Relaxed structures: Ba2YAgO4

Hydrostatic pressure was applied to Ba2YAgO4. The atoms and the lattice relaxed at each pressure.

Ba2YAgO4 (P4/mmm), unstable to distortion according to a learned potential, relaxed in PBEsol (Quantum ESPRESSO):
{"group": "P4/mmm", "cell": {"a": 4.309, "c": 8.516}, "sites": [["Ag", "1a", 0, 0, 0], ["Ba", "2h", 0.5, 0.5, 0.2821], ["O", "2e", 0, 0.5, 0.5], ["O", "2g", 0, 0, 0.2337], ["Y", "1b", 0, 0, 0.5]]}

Ba2YAgO4 (P4/mmm), unstable to distortion according to a learned potential, relaxed in LDA (GPAW):
{"group": "P4/mmm", "cell": {"a": 4.263, "c": 8.387}, "sites": [["Ag", "1a", 0, 0, 0], ["Ba", "2h", 0.5, 0.5, 0.2804], ["O", "2e", 0, 0.5, 0.5], ["O", "2g", 0, 0, 0.2329], ["Y", "1b", 0, 0, 0.5]]}

Ba2YAgO4 (P4/mmm), unstable to distortion according to a learned potential, relaxed in rSCAN (VASP):
{"group": "P4/mmm", "cell": {"a": 4.325, "c": 8.576}, "sites": [["Ag", "1a", 0, 0, 0], ["Ba", "2h", 0.5, 0.5, 0.2823], ["O", "2e", 0, 0.5, 0.5], ["O", "2g", 0, 0, 0.2333], ["Y", "1b", 0, 0, 0.5]]}

Ba2YAgO4 (P4/mmm), unstable to distortion according to a learned potential, relaxed in HSEsol (VASP):
{"group": "P4/mmm", "cell": {"a": 4.288, "c": 8.497}, "sites": [["Ag", "1a", 0, 0, 0], ["Ba", "2h", 0.5, 0.5, 0.2841], ["O", "2e", 0, 0.5, 0.5], ["O", "2g", 0, 0, 0.2333], ["Y", "1b", 0, 0, 0.5]]}

Ba2YAgO4 (P4/mmm), at 5 GPa, relaxed in HSE06 (VASP):
{"group": "P4/mmm", "cell": {"a": 4.242, "c": 8.454}, "sites": [["Ag", "1a", 0, 0, 0], ["Ba", "2h", 0.5, 0.5, 0.2806], ["O", "2e", 0, 0.5, 0.5], ["O", "2g", 0, 0, 0.2334], ["Y", "1b", 0, 0, 0.5]]}

Ba2YAgO4 (P4/mmm), at 5 GPa, relaxed in PBEsol (Quantum ESPRESSO):
{"group": "P4/mmm", "cell": {"a": 4.227, "c": 8.385}, "sites": [["Ag", "1a", 0, 0, 0], ["Ba", "2h", 0.5, 0.5, 0.2781], ["O", "2e", 0, 0.5, 0.5], ["O", "2g", 0, 0, 0.2338], ["Y", "1b", 0, 0, 0.5]]}

Ba2YAgO4 (P4/mmm), at 5 GPa, relaxed in r2SCAN (VASP):
{"group": "P4/mmm", "cell": {"a": 4.249, "c": 8.451}, "sites": [["Ag", "1a", 0, 0, 0], ["Ba", "2h", 0.5, 0.5, 0.2783], ["O", "2e", 0, 0.5, 0.5], ["O", "2g", 0, 0, 0.2332], ["Y", "1b", 0, 0, 0.5]]}

Ba2YAgO4 (P4/mmm), at 5 GPa, relaxed in LDA (GPAW):
{"group": "P4/mmm", "cell": {"a": 4.187, "c": 8.268}, "sites": [["Ag", "1a", 0, 0, 0], ["Ba", "2h", 0.5, 0.5, 0.2767], ["O", "2e", 0, 0.5, 0.5], ["O", "2g", 0, 0, 0.2331], ["Y", "1b", 0, 0, 0.5]]}

Ba2YAgO4 (P4/mmm), at 5 GPa, relaxed in rSCAN (VASP):
{"group": "P4/mmm", "cell": {"a": 4.243, "c": 8.441}, "sites": [["Ag", "1a", 0, 0, 0], ["Ba", "2h", 0.5, 0.5, 0.2785], ["O", "2e", 0, 0.5, 0.5], ["O", "2g", 0, 0, 0.2333], ["Y", "1b", 0, 0, 0.5]]}

Ba2YAgO4 (P4/mmm), at 5 GPa, relaxed in HSEsol (VASP):
{"group": "P4/mmm", "cell": {"a": 4.21, "c": 8.368}, "sites": [["Ag", "1a", 0, 0, 0], ["Ba", "2h", 0.5, 0.5, 0.2802], ["O", "2e", 0, 0.5, 0.5], ["O", "2g", 0, 0, 0.2334], ["Y", "1b", 0, 0, 0.5]]}

Ba2YAgO4 (P4/mmm), at 10 GPa, relaxed in HSE06 (VASP):
{"group": "P4/mmm", "cell": {"a": 4.175, "c": 8.34}, "sites": [["Ag", "1a", 0, 0, 0], ["Ba", "2h", 0.5, 0.5, 0.2774], ["O", "2e", 0, 0.5, 0.5], ["O", "2g", 0, 0, 0.2335], ["Y", "1b", 0, 0, 0.5]]}

Ba2YAgO4 (P4/mmm), at 10 GPa, relaxed in PBEsol (Quantum ESPRESSO):
{"group": "P4/mmm", "cell": {"a": 4.161, "c": 8.277}, "sites": [["Ag", "1a", 0, 0, 0], ["Ba", "2h", 0.5, 0.5, 0.2749], ["O", "2e", 0, 0.5, 0.5], ["O", "2g", 0, 0, 0.234], ["Y", "1b", 0, 0, 0.5]]}

Ba2YAgO4 (P4/mmm), at 10 GPa, relaxed in r2SCAN (VASP):
{"group": "P4/mmm", "cell": {"a": 4.183, "c": 8.34}, "sites": [["Ag", "1a", 0, 0, 0], ["Ba", "2h", 0.5, 0.5, 0.2752], ["O", "2e", 0, 0.5, 0.5], ["O", "2g", 0, 0, 0.2334], ["Y", "1b", 0, 0, 0.5]]}

Ba2YAgO4 (P4/mmm), at 10 GPa, relaxed in LDA (GPAW):
{"group": "P4/mmm", "cell": {"a": 4.125, "c": 8.169}, "sites": [["Ag", "1a", 0, 0, 0], ["Ba", "2h", 0.5, 0.5, 0.2736], ["O", "2e", 0, 0.5, 0.5], ["O", "2g", 0, 0, 0.2333], ["Y", "1b", 0, 0, 0.5]]}

Ba2YAgO4 (P4/mmm), at 10 GPa, relaxed in rSCAN (VASP):
{"group": "P4/mmm", "cell": {"a": 4.177, "c": 8.33}, "sites": [["Ag", "1a", 0, 0, 0], ["Ba", "2h", 0.5, 0.5, 0.2753], ["O", "2e", 0, 0.5, 0.5], ["O", "2g", 0, 0, 0.2335], ["Y", "1b", 0, 0, 0.5]]}

Ba2YAgO4 (P4/mmm), at 10 GPa, relaxed in HSEsol (VASP):
{"group": "P4/mmm", "cell": {"a": 4.147, "c": 8.263}, "sites": [["Ag", "1a", 0, 0, 0], ["Ba", "2h", 0.5, 0.5, 0.2771], ["O", "2e", 0, 0.5, 0.5], ["O", "2g", 0, 0, 0.2335], ["Y", "1b", 0, 0, 0.5]]}

Ba2YAgO4 (P4/mmm), at 20 GPa, relaxed in HSE06 (VASP):
{"group": "P4/mmm", "cell": {"a": 4.072, "c": 8.16}, "sites": [["Ag", "1a", 0, 0, 0], ["Ba", "2h", 0.5, 0.5, 0.2723], ["O", "2e", 0, 0.5, 0.5], ["O", "2g", 0, 0, 0.2338], ["Y", "1b", 0, 0, 0.5]]}

Ba2YAgO4 (P4/mmm), at 20 GPa, relaxed in PBEsol (Quantum ESPRESSO):
{"group": "P4/mmm", "cell": {"a": 4.059, "c": 8.107}, "sites": [["Ag", "1a", 0, 0, 0], ["Ba", "2h", 0.5, 0.5, 0.2698], ["O", "2e", 0, 0.5, 0.5], ["O", "2g", 0, 0, 0.2344], ["Y", "1b", 0, 0, 0.5]]}

Ba2YAgO4 (P4/mmm), at 20 GPa, relaxed in r2SCAN (VASP):
{"group": "P4/mmm", "cell": {"a": 4.08, "c": 8.164}, "sites": [["Ag", "1a", 0, 0, 0], ["Ba", "2h", 0.5, 0.5, 0.2703], ["O", "2e", 0, 0.5, 0.5], ["O", "2g", 0, 0, 0.2338], ["Y", "1b", 0, 0, 0.5]]}

Ba2YAgO4 (P4/mmm), at 20 GPa, relaxed in LDA (GPAW):
{"group": "P4/mmm", "cell": {"a": 4.029, "c": 8.01}, "sites": [["Ag", "1a", 0, 0, 0], ["Ba", "2h", 0.5, 0.5, 0.2688], ["O", "2e", 0, 0.5, 0.5], ["O", "2g", 0, 0, 0.2337], ["Y", "1b", 0, 0, 0.5]]}

Ba2YAgO4 (P4/mmm), at 20 GPa, relaxed in rSCAN (VASP):
{"group": "P4/mmm", "cell": {"a": 4.075, "c": 8.156}, "sites": [["Ag", "1a", 0, 0, 0], ["Ba", "2h", 0.5, 0.5, 0.2704], ["O", "2e", 0, 0.5, 0.5], ["O", "2g", 0, 0, 0.2339], ["Y", "1b", 0, 0, 0.5]]}

Ba2YAgO4 (P4/mmm), at 20 GPa, relaxed in HSEsol (VASP):
{"group": "P4/mmm", "cell": {"a": 4.048, "c": 8.095}, "sites": [["Ag", "1a", 0, 0, 0], ["Ba", "2h", 0.5, 0.5, 0.2721], ["O", "2e", 0, 0.5, 0.5], ["O", "2g", 0, 0, 0.2338], ["Y", "1b", 0, 0, 0.5]]}
